Relaxed structures from a DFT study of the aqueous cleavage of the Si-O bond of SiF3-OSiF3 (a cluster model of SiO2) by acid hydrolysis with H3O⁺; 3 further explicit waters

They can include metastable forms and fragments. Learned potentials proposed many of the starting structures.

The reactants' complex (6 F, 9 H, 5 O and 2 Si atoms, charge +1, singlet), relaxed in B3LYP-D4 in a continuum of water:
22
pbc="F F F"
F -0.942 -2.947 -1.842
Si -1.044 -1.415 -1.451
F -2.259 -0.833 -2.274
F -1.374 -1.383 0.09
O 0.334 -0.714 -1.816
Si 1.649 0.113 -2.152
F 1.545 0.61 -3.655
F 1.82 1.421 -1.287
F 2.955 -0.767 -2.079
O 1.934 -0.626 0.639
O -1.214 -0.057 3.338
O -1.344 1.411 -0.564
O 0.182 1.066 1.498
H 2.83 -0.45 0.969
H 1.754 -1.55 0.878
H -0.422 1.249 0.698
H -1.504 0.554 4.036
H -2.032 -0.443 2.984
H -1.096 2.158 -1.133
H -2.266 1.584 -0.311
H -0.389 0.635 2.232
H 0.882 0.384 1.203

The products' complex (6 F, 9 H, 5 O and 2 Si atoms, charge +1, singlet), relaxed in B3LYP-D4 in a continuum of water:
22
pbc="F F F"
F -2.869 0.975 0.62
Si -2.514 -0.5 1.076
F -3.097 -1.511 0.009
F -3.312 -0.754 2.423
O -0.944 -0.735 1.233
Si -0.138 1.511 -1.79
F -1.102 0.251 -1.728
F 0.454 1.568 -3.257
F -1.065 2.782 -1.599
O 0.641 -2.308 -0.222
O 0.723 1.158 1.837
O 1.07 1.442 -0.756
O 2.61 -0.915 -0.709
H -0.311 -0.013 1.559
H 0.358 1.911 2.331
H 0.006 -1.744 0.31
H 2.266 -0.005 -0.834
H 1.523 0.883 2.317
H 0.952 1.417 0.242
H 0.187 -2.554 -1.049
H 3.048 -1.155 -1.543
H 1.515 -1.705 -0.47

An intermediate (6 F, 9 H, 5 O and 2 Si atoms, charge +1, singlet), relaxed in B3LYP-D4 in a continuum of water:
22
pbc="F F F"
F -2.287 -1.565 0.805
Si -2.562 -0.022 0.564
F -3.177 0.111 -0.891
F -3.703 0.404 1.579
O -1.253 0.854 0.68
Si 0.064 1.156 1.662
F 0.882 1.812 0.294
F 0.163 2.609 2.377
F -0.707 0.509 3.012
O 0.202 1.219 -2.096
O 2.425 -1.065 -0.201
O 0.5 -1.316 -1.947
O 1.301 0.028 1.772
H 0.433 1.521 -1.162
H 0.25 0.19 -2.098
H -0.717 1.489 -2.285
H 1.695 -1.239 -0.886
H 2.797 -1.924 0.073
H 0.752 -1.751 -2.781
H -0.269 -1.809 -1.61
H 1.989 -0.609 0.631
H 1.222 -0.601 2.507

An intermediate (6 F, 9 H, 5 O and 2 Si atoms, charge +1, singlet), relaxed in B3LYP-D4 in a continuum of water:
22
pbc="F F F"
F 2.238 -0.416 1.249
Si 1.373 0.844 1.665
F 0.194 0.317 2.583
F 2.295 1.747 2.581
O 0.841 1.638 0.418
Si 0.109 2.225 -0.933
F 0.735 3.746 -0.777
F -1.407 2.766 -0.78
F 0.864 1.99 -2.344
O 0.912 -1.558 -1.486
O -0.458 -2.479 0.482
O -2.16 -0.564 0.653
O -0.687 0.569 -1.269
H 0.156 -2.168 -0.282
H 0.884 -2.097 -2.294
H 1.853 -1.383 -1.312
H 0.075 -2.572 1.294
H -1.16 -1.744 0.63
H -2.18 -0.092 1.503
H -3.08 -0.812 0.461
H -0.067 -0.19 -1.46
H -1.329 0.232 -0.582

An intermediate (6 F, 9 H, 5 O and 2 Si atoms, charge +1, singlet), relaxed in B3LYP-D4 in a continuum of water:
22
pbc="F F F"
F -2.427 -1.628 0.951
Si -2.185 -0.076 0.715
F -2.906 0.281 -0.655
F -3.002 0.675 1.852
O -0.652 0.259 0.729
Si 0.505 1.441 0.293
F -0.565 2.706 0.391
F 0.262 1.25 -1.375
F 1.821 2.422 0.083
O 0.772 -2.33 -0.584
O 1.719 0.02 0.288
O 0.883 1.597 2.156
O -0.184 -1.019 -2.53
H 0.135 -2.776 0
H 1.392 -0.888 0.027
H 1.436 -3 -0.822
H -0.064 -0.087 -2.179
H 2.584 0.174 -0.129
H 0.177 1.367 2.786
H 1.289 2.43 2.456
H -1.137 -1.17 -2.679
H 0.146 -1.649 -1.774

An intermediate (6 F, 9 H, 5 O and 2 Si atoms, charge +1, singlet), relaxed in B3LYP-D4 in a continuum of water:
22
pbc="F F F"
F -2.745 -0.782 -0.002
Si -2.093 0.623 0.312
F -2.158 1.492 -1.003
F -2.988 1.324 1.406
O -0.571 0.382 0.806
Si 0.762 1.777 1.238
F 0.875 1.029 2.654
F -0.499 2.769 1.037
F 1.816 2.974 1.614
O 0.252 -1.911 1.073
O -0.139 -2.222 -1.683
O 1.578 1.19 -0.065
O 0.797 -0.009 -2.258
H -0.199 -0.647 0.951
H -0.006 -2.332 -0.715
H -0.23 -2.403 1.76
H 0.384 -0.979 -2.019
H 0.359 -2.941 -2.107
H 2.433 1.614 -0.252
H 1.191 -1.933 1.33
H 0.102 0.535 -2.672
H 1.079 0.451 -1.404
